Relaxed crystal structures

Ti3Mn3N (Fd-3m), relaxed in r2SCAN:
{"group": "Fd-3m", "origin": 2, "cell": {"a": 11.302}, "sites": [["Ti", "48f", 0.3087, 0.125, 0.125], ["Mn", "32e", 0.2943, 0.2943, 0.2943], ["Mn", "16d", 0.5, 0.5, 0.5], ["N", "16c", 0, 0, 0]]}

Ti3Fe3N (Fd-3m), relaxed in r2SCAN:
{"group": "Fd-3m", "origin": 2, "cell": {"a": 11.134}, "sites": [["Ti", "48f", 0.3152, 0.125, 0.125], ["Fe", "32e", 0.2938, 0.2938, 0.2938], ["Fe", "16d", 0.5, 0.5, 0.5], ["N", "16c", 0, 0, 0]]}

CoTiN (P4/nmm), relaxed in r2SCAN:
{"group": "P4/nmm", "origin": 2, "cell": {"a": 2.934, "c": 7.104}, "sites": [["Co", "2c", 0.25, 0.25, 0.084], ["N", "2c", 0.25, 0.25, 0.3634], ["Ti", "2c", 0.25, 0.25, 0.6605]]}

CrTi2N3 (Immm), relaxed in PBEsol:
{"group": "Immm", "cell": {"a": 2.954, "b": 8.761, "c": 4.171}, "sites": [["Cr", "2a", 0, 0, 0], ["Ti", "4g", 0, 0.3377, 0], ["N", "2c", 0.5, 0.5, 0], ["N", "4h", 0, 0.3361, 0.5]]}

Ti12Mn12N5 (F-43m), relaxed in r2SCAN:
{"group": "F-43m", "cell": {"a": 11.39}, "sites": [["Ti", "24f", 0.1808, 0, 0], ["Ti", "24g", 0.5671, 0.25, 0.25], ["Mn", "16e", 0.1702, 0.1702, 0.1702], ["Mn", "16e", 0.5824, 0.5824, 0.5824], ["Mn", "16e", 0.3762, 0.3762, 0.3762], ["N", "16e", 0.8709, 0.8709, 0.8709], ["N", "4a", 0, 0, 0]]}

Ti12Fe12N5 (F-43m), relaxed in r2SCAN:
{"group": "F-43m", "cell": {"a": 11.195}, "sites": [["Ti", "24f", 0.1855, 0, 0], ["Ti", "24g", 0.5601, 0.25, 0.25], ["Fe", "16e", 0.17, 0.17, 0.17], ["Fe", "16e", 0.5811, 0.5811, 0.5811], ["Fe", "16e", 0.3752, 0.3752, 0.3752], ["N", "16e", 0.8705, 0.8705, 0.8705], ["N", "4a", 0, 0, 0]]}

Ti3Mn2N (R32), relaxed in r2SCAN:
{"group": "R32", "cell": {"a": 9.666, "c": 11.824}, "sites": [["Ti", "9d", 0.4188, 0, 0], ["Ti", "9e", 0.8322, 0, 0.5], ["Ti", "18f", 0.0676, 0.1998, 0.1035], ["Mn", "6c", 0, 0, 0.2953], ["Mn", "18f", 0.0529, 0.6002, 0.4009], ["N", "3a", 0, 0, 0], ["N", "9e", 0.252, 0, 0.5]]}

Ti12Mn12N5 (F-43m), relaxed in PBEsol:
{"group": "F-43m", "cell": {"a": 11.011}, "sites": [["Ti", "24f", 0.1871, 0, 0], ["Ti", "24g", 0.5567, 0.25, 0.25], ["Mn", "16e", 0.1737, 0.1737, 0.1737], ["Mn", "16e", 0.5776, 0.5776, 0.5776], ["Mn", "16e", 0.3757, 0.3757, 0.3757], ["N", "16e", 0.8696, 0.8696, 0.8696], ["N", "4a", 0, 0, 0]]}
